Relaxed surfaces of Ta2LuC3 (C2/m)

Miller indices refer to the conventional cell with roughly a = 5.6 Å, b = 9.8 Å, c = 5.7 Å, beta = 109.4°. A slab's termination, or an adsorbate's site, needn't be the most stable one. Unless it was free, the lattice is the bulk crystal's, which may come from another functional.

A (10-1) slab (30 C, 10 Lu and 20 Ta atoms), relaxed in r2SCAN:
60
Lattice="6.4745 0 0 0 9.6654 0 0 0 24.5028" pbc="T T F"
C 4.917 1.536 7.633
Lu 3.24 3.199 7.599
Lu 3.24 6.466 7.599
C 4.917 8.129 7.633
C 1.579 1.543 7.731
C 1.48 4.833 7.686
C 4.981 4.833 7.731
C 1.579 8.123 7.731
Ta 0.002 0 7.898
Ta 3.237 0 7.88
Ta 0.003 3.224 7.854
Ta 0.003 6.441 7.854
C 3.143 0 9.946
C 0.035 3.258 9.885
C 0.035 6.407 9.885
C 0.083 0 9.967
Lu 4.834 1.629 10.026
Ta 1.637 1.671 10.008
C 3.185 3.27 9.972
Ta 1.649 4.833 10.014
Ta 4.772 4.833 9.991
C 3.185 6.395 9.972
Ta 1.637 7.995 10.008
Lu 4.834 8.036 10.026
C 1.622 1.566 12.178
C 1.682 4.833 12.244
C 1.622 8.099 12.178
Ta 3.207 0 12.251
Ta 6.444 0 12.251
C 4.792 1.566 12.325
Ta 3.207 3.225 12.251
Lu 6.444 3.237 12.251
C 4.732 4.833 12.259
Ta 3.207 6.44 12.251
Lu 6.444 6.428 12.251
C 4.792 8.099 12.325
C 6.331 0 14.536
Lu 1.579 1.629 14.477
Ta 4.776 1.671 14.495
C 3.228 3.27 14.531
Ta 1.642 4.833 14.512
Ta 4.764 4.833 14.489
C 3.228 6.395 14.531
Lu 1.579 8.036 14.477
Ta 4.776 7.995 14.495
C 3.271 0 14.557
C 6.378 3.258 14.617
C 6.378 6.407 14.617
Ta 3.177 0 16.623
Ta 6.411 0 16.605
Ta 6.41 3.224 16.649
Ta 6.41 6.441 16.649
C 4.835 1.543 16.772
C 1.433 4.833 16.772
C 4.934 4.833 16.817
C 4.835 8.123 16.772
C 1.496 1.536 16.87
Lu 3.174 3.199 16.904
Lu 3.174 6.466 16.904
C 1.496 8.129 16.87

A (131) slab (30 C, 10 Lu and 20 Ta atoms), relaxed in r2SCAN:
60
Lattice="7.2316 0 0 -2.9247 8.6522 0 0 0 24.5132" pbc="T T F"
Lu 6.479 2.143 7.601
Lu 0.703 5.078 7.591
C 4.301 8.561 7.642
C 4.248 1.42 7.742
C 1.538 2.831 7.705
C 5.636 4.389 7.701
C 2.938 5.815 7.655
C -0.042 7.299 7.733
Ta 2.197 0.725 7.882
Ta 3.586 3.6 7.858
Ta 4.99 6.509 7.881
Ta 2.128 7.94 7.891
C 2.214 0.75 9.896
C 3.597 3.559 9.89
Lu 7.216 0.037 10.029
Ta 4.367 1.481 10.042
C 6.465 2.238 9.979
Ta 1.332 2.937 10.017
Ta -1.456 4.321 9.982
C 0.61 5.036 9.977
Lu 2.83 5.764 10.03
C -2.146 6.467 9.959
Ta -0.048 7.145 10.017
C 2.05 7.973 9.955
C 1.322 2.937 12.25
C -1.445 4.372 12.175
C -0.051 7.173 12.182
Ta 2.09 7.958 12.24
Lu 2.131 0.745 12.25
C 4.365 1.43 12.263
Ta 6.459 2.183 12.257
Lu 3.556 3.622 12.263
Ta 0.672 5.061 12.273
C 2.812 5.846 12.332
Ta 4.997 6.509 12.257
C 4.207 8.647 12.338
Ta 7.142 0.046 14.531
Ta 4.355 1.43 14.496
C 6.453 2.129 14.534
Ta 1.319 2.886 14.471
Lu 5.702 4.33 14.484
Ta 2.81 5.874 14.496
Lu -0.069 7.255 14.483
C 2.152 7.983 14.536
C 2.09 0.807 14.623
C 3.472 3.617 14.617
C 0.711 5.046 14.559
C 4.908 6.552 14.554
Ta 3.49 3.642 16.632
Ta 0.634 5.079 16.622
Ta 5.004 6.509 16.632
Ta 2.101 0.767 16.655
C 4.149 1.536 16.808
C 1.439 2.947 16.771
C 2.804 5.72 16.78
C -2.875 8.629 16.812
Lu 6.439 2.224 16.912
C 5.692 4.458 16.871
C -0.176 7.203 16.858
Lu 2.059 7.941 16.922
